Relaxed structures: amorphous Ni81Al19

A learned potential made each cell by melting and quenching, and DFT then relaxed it at 0 K.

A cell of the glass, with its volume free (Al18Ni79), relaxed in r2SCAN:
97
Lattice="10.2783 0 0 0 10.2783 0 0 0 10.2783" pbc="T T T"
Ni 5.585 2.435 0.005
Ni 5.274 6.627 0.127
Ni 9.809 0.541 0.347
Ni 8.962 5.356 0.349
Al 9.862 3.069 0.354
Ni 1.893 6.861 0.485
Ni 1.91 3.494 0.782
Ni 5.424 8.894 0.792
Ni 7.663 2.001 0.95
Ni 7.497 7.451 0.865
Al 3.861 4.865 1.048
Ni 9.834 7.655 1.01
Ni 2.766 9.626 1.132
Ni 3.617 1.792 1.321
Ni 6.692 5.045 1.271
Al 7.937 9.835 1.505
Ni 1.297 1.42 1.631
Ni 5.75 0.762 1.687
Ni 0.545 5.213 1.741
Ni 3.801 7.382 1.814
Ni 5.461 3.251 2.242
Ni 8.644 3.764 2.339
Ni 0.316 9.613 2.323
Ni 9.446 1.607 2.404
Al 8.601 6.033 2.743
Al 6.094 7.46 2.777
Ni 3.11 3.473 2.936
Ni 4.411 9.407 2.884
Ni 4.786 5.493 3.139
Ni 2.41 5.92 3.06
Ni 0.429 7.253 3.107
Al 0.792 3.226 3.21
Ni 8.532 8.296 3.199
Ni 7.104 1.952 3.331
Ni 2.302 8.484 3.346
Al 2.565 0.59 3.364
Ni 4.731 1.448 3.693
Ni 6.9 4.55 3.75
Ni 6.568 9.736 3.656
Ni 8.722 0.278 3.994
Ni 0.294 5.202 4.244
Ni 0.595 1.221 4.463
Ni 4.13 7.435 4.519
Ni 8.879 2.695 4.591
Ni 4.665 3.656 4.614
Ni 0.23 9.145 4.668
Ni 7.26 6.724 4.758
Ni 2.457 4.608 5.032
Ni 2.727 2.267 5.169
Ni 9.566 7.043 5.208
Al 4.717 9.769 5.231
Al 1.76 7.31 5.408
Ni 6.998 0.841 5.616
Ni 6.681 3.219 5.635
Ni 8.638 4.857 5.647
Ni 5.368 5.659 5.574
Al 8.15 8.897 5.568
Ni 2.333 9.799 5.599
Ni 0.434 3.388 5.903
Ni 4.882 1.742 5.995
Ni 9.368 0.647 6.247
Ni 6.026 8.085 6.303
Ni 3.241 5.946 6.704
Al 1.304 1.283 6.817
Ni 0.619 5.713 6.798
Ni 3.704 8.209 6.879
Ni 8.502 2.753 7.006
Ni 4.565 3.889 7.101
Ni 0.046 8.531 7.062
Ni 8.145 7.034 7.163
Al 6.888 4.85 7.295
Al 2.173 3.903 7.533
Ni 7.636 9.967 7.62
Ni 5.12 10.082 7.617
Ni 3.434 1.646 7.698
Al 6.229 2.047 7.95
Ni 5.191 6.468 7.91
Ni 9.177 4.777 8.093
Ni 2.42 9.744 8.076
Ni 1.845 7.292 8.233
Ni 10.244 0.186 8.366
Ni 0.212 2.759 8.363
Al 6.35 8.307 8.829
Al 9.819 6.921 8.937
Ni 8.452 1.503 8.98
Ni 3.278 5.602 9.114
Ni 7.32 6.117 9.222
Ni 5.445 4.524 9.315
Ni 3.524 3.157 9.447
Ni 0.937 4.986 9.439
Ni 7.612 3.658 9.471
Ni 3.717 8.189 9.46
Ni 8.667 8.954 9.507
Ni 1.807 1.336 9.607
Ni 6.618 0.272 9.749
Al 4.157 0.42 9.724
Al 1.038 9.017 9.931

A cell of the glass, with its volume free (Al20Ni83), relaxed in r2SCAN:
103
Lattice="10.4727 0 0 0 10.4727 0 0 0 10.4727" pbc="T T T"
Ni 4.617 1.874 0.038
Ni 7.406 7.636 0.068
Ni 4.958 8.22 0.076
Ni 9.666 6.299 0.318
Ni 8.658 9.813 0.299
Ni 2.653 4.241 0.522
Al 0.195 8.508 0.616
Ni 2.393 1.795 0.933
Ni 6.765 3.393 0.86
Ni 5.523 5.968 0.912
Ni 6.366 9.866 0.863
Ni 4.023 10.332 1.103
Ni 1.451 6.501 1.384
Ni 8.123 1.414 1.522
Al 0.42 4.353 1.46
Ni 0.053 1.954 1.663
Ni 7.822 5.825 1.688
Ni 4.463 3.406 1.869
Ni 1.785 10.128 1.889
Ni 8.787 8.036 2.07
Al 3.514 8.074 2.133
Al 5.763 1.349 2.212
Ni 6.31 7.909 2.205
Ni 8.733 3.658 2.278
Ni 3.545 5.653 2.264
Ni 9.934 10.15 2.342
Ni 2.262 3.315 2.712
Al 6.122 4.78 2.898
Ni 9.812 6.04 2.945
Ni 7.53 10.036 2.939
Ni 3.395 1.177 3.013
Ni 0.821 8.189 3.019
Ni 4.997 9.711 3.268
Ni 1.462 5.353 3.541
Ni 7.073 2.668 3.703
Ni 1.087 1.071 3.77
Al 9.161 1.424 3.765
Ni 0.088 3.409 3.795
Ni 5.138 6.862 3.94
Ni 7.674 6.901 3.936
Ni 2.572 9.553 4.046
Ni 4.769 2.67 4.191
Ni 2.762 7.132 4.27
Ni 8.307 4.715 4.354
Al 3.755 4.802 4.389
Al 9.232 8.942 4.423
Ni 6.586 8.83 4.789
Ni 2.436 2.77 4.936
Ni 0.374 6.946 4.99
Ni 7.285 0.576 5.111
Ni 5.965 4.606 5.198
Ni 3.976 0.731 5.3
Al 4.326 8.697 5.464
Ni 8.523 2.683 5.717
Al 10.21 4.628 5.844
Ni 0.409 2.243 5.885
Ni 2.026 5.294 5.873
Al 1.43 10.437 5.978
Ni 9.463 0.409 6.071
Al 6.359 6.749 6.051
Al 6.162 2.507 6.219
Al 8.902 6.855 6.332
Ni 2.126 8.071 6.34
Ni 4.105 6.398 6.399
Ni 3.882 3.72 6.603
Ni 10.313 8.692 6.611
Ni 7.865 9.063 6.748
Ni 5.729 0.035 6.805
Ni 7.829 4.735 6.767
Ni 2.702 1.738 7.063
Ni 0.638 6.478 7.383
Ni 3.452 9.95 7.352
Ni 1.263 3.722 7.536
Ni 7.683 1.128 7.633
Ni 5.675 4.715 7.646
Ni 5.442 8.361 7.605
Al 9.45 3.006 7.947
Ni 0.606 1.218 8.057
Ni 4.959 1.928 8.149
Ni 7.367 7.017 8.14
Al 2.92 5.421 8.258
Ni 9.319 5.391 8.449
Ni 3.293 7.843 8.446
Ni 1.285 9.292 8.394
Al 9.407 10.102 8.444
Ni 7.178 3.217 8.759
Ni 9.455 7.837 8.875
Ni 2.992 3.06 9.004
Ni 5.196 6.475 8.997
Ni 7.118 9.418 8.978
Ni 4.902 10.219 9.249
Al 2.685 0.654 9.344
Ni 1.248 7.156 9.501
Ni 0.864 4.926 9.575
Ni 9.082 1.566 9.805
Al 7.324 5.348 9.808
Ni 6.769 1.189 9.926
Ni 0.778 2.67 9.917
Al 4.908 4.144 9.89
Ni 0.534 0.276 10.404
Ni 9.097 3.842 10.387
Ni 3.343 6.452 10.45
Ni 2.557 8.874 10.446

A cell of the glass, with its volume free (Al18Ni79), relaxed in r2SCAN:
97
Lattice="10.2802 0 0 0 10.2802 0 0 0 10.2802" pbc="T T T"
Al 6.234 8.842 0.089
Ni 2.55 2.68 0.246
Al 9.803 6.749 0.308
Ni 3.941 9.069 0.41
Al 1.758 0.111 0.509
Ni 10.18 4.229 0.472
Ni 1.942 5.31 0.599
Ni 6.441 3.382 0.661
Ni 4.025 6.543 0.771
Al 4.225 4.199 1.036
Ni 0.321 2.015 1.069
Ni 6.292 5.851 1.205
Ni 1.955 7.889 1.207
Al 4.348 1.321 1.371
Al 8.279 0.415 1.534
Ni 10.057 8.905 1.481
Ni 8.481 2.938 1.787
Ni 7.692 7.993 1.793
Ni 8.571 5.39 1.931
Ni 5.932 9.891 2.182
Ni 0.652 6.176 2.356
Ni 4.994 7.802 2.441
Ni 6.429 1.878 2.477
Ni 2.313 1.967 2.48
Ni 2.971 9.812 2.452
Ni 2.389 4.497 2.713
Ni 0.426 0.537 2.849
Al 0.081 3.714 2.966
Ni 6.698 4.089 2.981
Ni 4.702 5.46 2.981
Ni 2.854 6.888 3.128
Ni 4.324 3.127 3.304
Al 6.88 6.405 3.477
Ni 9.201 7.071 3.515
Ni 1.136 8.577 3.617
Ni 8.969 9.338 3.568
Ni 4.616 0.807 3.886
Ni 7.207 0.434 4.088
Ni 8.398 2.458 4.083
Ni 6.487 8.563 4.173
Ni 8.597 4.874 4.392
Ni 2.225 0.648 4.491
Ni 1.84 3.092 4.509
Al 3.734 8.949 4.456
Ni 0.884 5.428 4.619
Al 6.057 2.436 4.945
Ni 4.82 6.928 4.873
Al 3.37 4.937 4.987
Al 9.918 0.662 5.176
Ni 5.978 4.844 5.168
Ni 2.311 7.213 5.394
Al 10.075 7.773 5.52
Ni 3.793 2.509 5.643
Ni 10.029 3.264 5.597
Ni 7.715 6.86 5.72
Ni 8.136 9.256 5.829
Ni 5.757 10.003 5.944
Ni 7.767 3.613 6.213
Ni 1.495 9.417 6.194
Ni 7.667 1.262 6.277
Ni 1.401 1.797 6.42
Ni 9.74 5.548 6.472
Al 3.474 0.387 6.739
Ni 4.173 8.299 6.697
Ni 1.693 4.245 6.771
Ni 5.608 6.421 6.999
Al 4.925 4.039 7.228
Ni 3.296 6.107 7.231
Ni 5.455 1.619 7.388
Ni 1.169 7.369 7.421
Ni 9.555 1.582 7.588
Ni 7.48 5.38 7.646
Ni 7.02 8.298 7.692
Al 9.67 9.413 7.663
Ni 3.057 2.509 7.923
Ni 9.301 3.892 8.048
Ni 9.171 7.05 8.192
Ni 1.411 0.483 8.338
Ni 7.556 0.335 8.411
Ni 6.978 3.041 8.428
Ni 5.245 9.728 8.355
Ni 2.88 8.975 8.48
Ni 0.729 5.429 8.727
Al 0.879 2.834 8.922
Ni 3.094 4.584 9
Ni 4.804 7.447 8.963
Ni 5.543 5.133 9.281
Ni 3.664 0.778 9.371
Ni 2.473 6.917 9.361
Ni 4.777 2.815 9.457
Ni 0.719 8.533 9.473
Ni 7.207 6.858 9.577
Ni 9.827 0.38 9.8
Ni 8.535 8.772 9.822
Ni 8.63 2.297 9.859
Al 8.042 4.718 9.918
Ni 6.289 1.05 10.237

A cell of the glass, with its volume free (Al20Ni83), relaxed in r2SCAN:
103
Lattice="10.4688 0 0 0 10.4688 0 0 0 10.4688" pbc="T T T"
Ni 3.843 2.542 0.208
Al 5.588 6.557 0.337
Ni 5.1 8.955 0.63
Ni 7.366 9.912 0.556
Ni 8.263 3.45 0.791
Ni 5.692 3.962 0.82
Ni 9.193 8.066 0.902
Ni 0.823 6.861 0.951
Ni 1.738 4.58 1.149
Ni 9.878 10.461 1.113
Ni 5.905 1.596 1.15
Al 3.78 0.431 1.27
Ni 2.757 8.78 1.434
Ni 7.626 5.693 1.504
Ni 3.233 6.492 1.687
Ni 0.001 2.268 1.798
Ni 8.15 1.343 1.864
Ni 2.368 2.377 2.007
Ni 6.882 7.883 2.04
Al 9.827 4.809 2.073
Ni 1.516 0.182 2.197
Al 3.804 4.172 2.316
Ni 5.525 5.786 2.486
Ni 0.371 8.656 2.553
Ni 5.941 10.277 2.644
Al 6.76 3.123 2.848
Al 8.467 9.417 2.843
Al 4.687 8.17 2.883
Ni 9.106 6.941 2.988
Ni 1.227 6.151 3.138
Ni 4.551 1.995 3.283
Ni 1.044 3.817 3.376
Ni 10.001 0.684 3.512
Ni 9.046 3.012 3.69
Ni 2.449 8.067 3.652
Ni 3.508 10.282 3.661
Ni 7.675 5.115 3.912
Ni 3.507 5.986 3.989
Ni 7.602 0.902 4.077
Al 1.778 1.586 4.157
Ni 5.326 4.363 4.292
Ni 5.963 6.854 4.422
Ni 6.737 9.02 4.525
Ni 3.081 3.541 4.596
Ni 10.003 5.294 4.615
Ni 0.175 7.631 4.698
Ni 1.242 9.768 4.658
Ni 5.431 0.545 4.955
Ni 9.166 9.589 5.188
Al 8.306 7.19 5.305
Ni 4.317 8.586 5.267
Ni 6.852 2.805 5.394
Ni 0.484 3.2 5.532
Ni 9.268 1.596 5.603
Ni 1.771 5.254 5.569
Ni 3.518 1.37 5.851
Ni 2.211 7.485 5.952
Ni 6.667 5.44 6.07
Ni 4.354 6.134 6.083
Al 8.761 4.062 6.199
Al 7.25 0.031 6.354
Ni 1.047 0.981 6.372
Al 4.646 3.691 6.387
Ni 6.22 7.775 6.671
Ni 10.248 6.61 6.803
Ni 0.32 8.925 6.757
Al 2.633 9.738 6.834
Ni 2.364 3.184 6.943
Ni 4.941 10.038 7.187
Ni 5.665 1.746 7.369
Ni 9.438 0.236 7.477
Ni 0.486 4.531 7.528
Ni 8.385 8.514 7.459
Ni 8.084 2.078 7.572
Ni 3.931 7.84 7.619
Ni 6.712 3.949 7.713
Ni 2.946 5.48 7.887
Al 8.052 6.166 7.941
Al 0.248 2.241 8.209
Ni 3.127 1.369 8.293
Ni 1.665 7.775 8.304
Ni 5.369 6.046 8.376
Ni 1.017 10.383 8.564
Ni 7.262 0.108 8.698
Ni 4.567 3.526 8.705
Ni 8.923 3.93 8.718
Al 5.771 8.688 8.891
Ni 9.954 7.454 9.032
Ni 2.173 3.465 9.281
Ni 5.072 0.632 9.528
Al 1.142 5.645 9.461
Ni 9.252 9.581 9.501
Ni 3.181 9.656 9.457
Al 6.766 2.421 9.59
Ni 7.056 4.977 9.763
Ni 9.07 1.507 9.888
Al 3.273 7.364 9.923
Ni 7.556 7.538 9.861
Ni 0.077 3.489 10.32
Ni 3.747 5.06 10.253
Ni 9.312 5.651 10.333
Ni 1.535 1.319 10.44
Al 0.964 9.046 10.465
